Relaxed structures: Pm-3m NbIr3(110) on F-43m BeTe(110)

1 cell of NbIr3(110) on 1 of BeTe(110), with [001] along [1-10]; the film is strained by +2.7% and +2.7% in the plane and −1.0% along its normal. The learned potential PET-MAD placed the film on the substrate, for up to three pairs of terminations. DFT then relaxed up to 6 Å on each side of the interface, with the rest of the substrate held and the rest of the film rigid, and the same atoms of each slab alone.

The interface (10 Be, 15 Ir, 5 Nb and 10 Te atoms), relaxed in r2SCAN+rVV10:
40
Lattice="3.9915 0 0 0 5.6448 0 0 0 46.08" pbc="T T F"
Te 0.005 1.301 7.072
Be 2.001 2.413 7.713
Be 0.002 0.013 9.153
Te 1.998 4.237 9.236
Te 0.002 1.399 11.2
Be 1.998 2.812 11.226
Be 0 0 13.196
Te 1.996 4.234 13.196
Te 0 1.411 15.192
Be 1.996 2.822 15.192
Be 0 0 17.188
Te 1.996 4.234 17.188
Te 0 1.411 19.184
Be 1.996 2.822 19.184
Be 3.988 5.625 21.14
Te 1.993 4.242 21.194
Te 3.986 1.419 23.081
Be 1.99 2.811 23.164
Be 3.981 0.705 25.347
Te 1.982 3.631 25.568
Ir 3.975 2.143 27.007
Ir 3.975 4.922 26.971
Ir 1.979 0.704 28.324
Nb 1.978 3.493 28.413
Ir 3.974 2.083 29.73
Ir 3.975 4.935 29.711
Nb 1.978 0.683 30.999
Ir 1.979 3.515 31.063
Ir 3.975 2.098 32.41
Ir 3.974 4.919 32.414
Ir 1.979 0.686 33.773
Nb 1.978 3.507 33.773
Ir 3.975 2.093 35.142
Ir 3.976 4.919 35.14
Nb 1.977 0.687 36.491
Ir 1.977 3.506 36.489
Ir 3.974 2.112 37.948
Ir 3.974 4.896 37.951
Ir 1.978 0.678 39.036
Nb 1.979 3.51 39.03

The slab of F-43m BeTe(110) alone (10 Be and 10 Te atoms), relaxed in r2SCAN+rVV10:
20
Lattice="3.9915 0 0 0 5.6448 0 0 0 32" pbc="T T F"
Te 0.005 1.301 6.882
Be 2.001 2.413 7.523
Be 0.002 0.013 8.963
Te 1.998 4.237 9.046
Te 0.002 1.399 11.011
Be 1.998 2.812 11.037
Be 0 0 13.007
Te 1.996 4.234 13.007
Te 0 1.411 15.003
Be 1.996 2.822 15.003
Be 0 0 16.999
Te 1.996 4.234 16.999
Te 0 1.411 18.994
Be 1.996 2.822 18.994
Te 1.995 4.218 20.994
Be 0.001 5.633 20.966
Te 3.987 1.406 22.959
Be 1.991 2.825 23.038
Be 3.983 5.223 24.475
Te 1.988 4.116 25.118

The strained slab of Pm-3m NbIr3(110) alone (15 Ir and 5 Nb atoms), relaxed in r2SCAN+rVV10:
20
Lattice="3.9915 0 0 0 5.6448 0 0 0 25.6" pbc="T T F"
Ir 3.969 2.145 6.845
Ir 3.968 4.876 6.844
Nb 1.972 3.511 8.005
Ir 1.973 0.687 8.09
Ir 3.969 2.087 9.451
Ir 3.969 4.933 9.452
Nb 1.972 0.687 10.767
Ir 1.973 3.51 10.797
Ir 3.969 2.099 12.134
Ir 3.968 4.92 12.138
Ir 1.973 0.687 13.497
Nb 1.972 3.509 13.497
Ir 3.969 2.094 14.866
Ir 3.97 4.921 14.864
Nb 1.972 0.688 16.215
Ir 1.972 3.507 16.214
Ir 3.968 2.113 17.672
Ir 3.968 4.897 17.675
Ir 1.972 0.679 18.761
Nb 1.973 3.511 18.755

The interface (10 Be, 15 Ir, 5 Nb and 10 Te atoms), relaxed in r2SCAN+rVV10:
40
Lattice="3.9915 0 0 0 5.6448 0 0 0 46.08" pbc="T T F"
Te 0.005 1.301 7.072
Be 2.001 2.413 7.713
Be 0.002 0.013 9.153
Te 1.998 4.237 9.236
Te 0.002 1.399 11.2
Be 1.998 2.812 11.226
Be 0 0 13.196
Te 1.996 4.234 13.196
Te 0 1.411 15.192
Be 1.996 2.822 15.192
Be 0 0 17.188
Te 1.996 4.234 17.188
Te 0 1.411 19.184
Be 1.996 2.822 19.184
Te 2.016 4.251 21.134
Be 0.019 0.007 21.205
Be 2.038 2.745 22.996
Te 0.016 1.383 23.256
Te 1.374 4.088 24.968
Be 0.304 0.558 25.934
Ir 2.338 5.618 26.988
Nb 2.315 2.652 27.066
Ir 0.322 1.355 28.252
Ir 0.309 4.157 28.288
Ir 2.328 2.733 29.673
Nb 2.317 5.548 29.659
Ir 0.333 1.308 31.014
Ir 0.33 4.132 31.003
Nb 2.323 2.723 32.375
Ir 2.324 5.547 32.374
Ir 0.327 1.313 33.738
Ir 0.328 4.136 33.734
Ir 2.324 2.725 35.09
Nb 2.324 5.55 35.129
Ir 0.326 1.312 36.438
Ir 0.328 4.134 36.439
Ir 2.325 5.548 37.792
Nb 2.325 2.732 37.907
Ir 0.331 1.356 39.031
Ir 0.329 4.097 39.035

The strained slab of Pm-3m NbIr3(110) alone (15 Ir and 5 Nb atoms), relaxed in r2SCAN+rVV10:
20
Lattice="3.9915 0 0 0 5.6448 0 0 0 25.6" pbc="T T F"
Nb 2.343 2.738 6.853
Ir 2.342 5.557 6.859
Ir 0.347 1.343 7.922
Ir 0.347 4.123 7.922
Ir 2.342 2.732 9.373
Nb 2.343 5.559 9.408
Ir 0.347 1.326 10.73
Ir 0.347 4.144 10.729
Nb 2.343 2.735 12.103
Ir 2.343 5.558 12.103
Ir 0.347 1.324 13.466
Ir 0.348 4.147 13.462
Ir 2.344 2.737 14.818
Nb 2.343 5.561 14.857
Ir 0.346 1.324 16.166
Ir 0.348 4.145 16.167
Ir 2.345 5.56 17.52
Nb 2.345 2.744 17.635
Ir 0.35 1.368 18.759
Ir 0.348 4.109 18.763
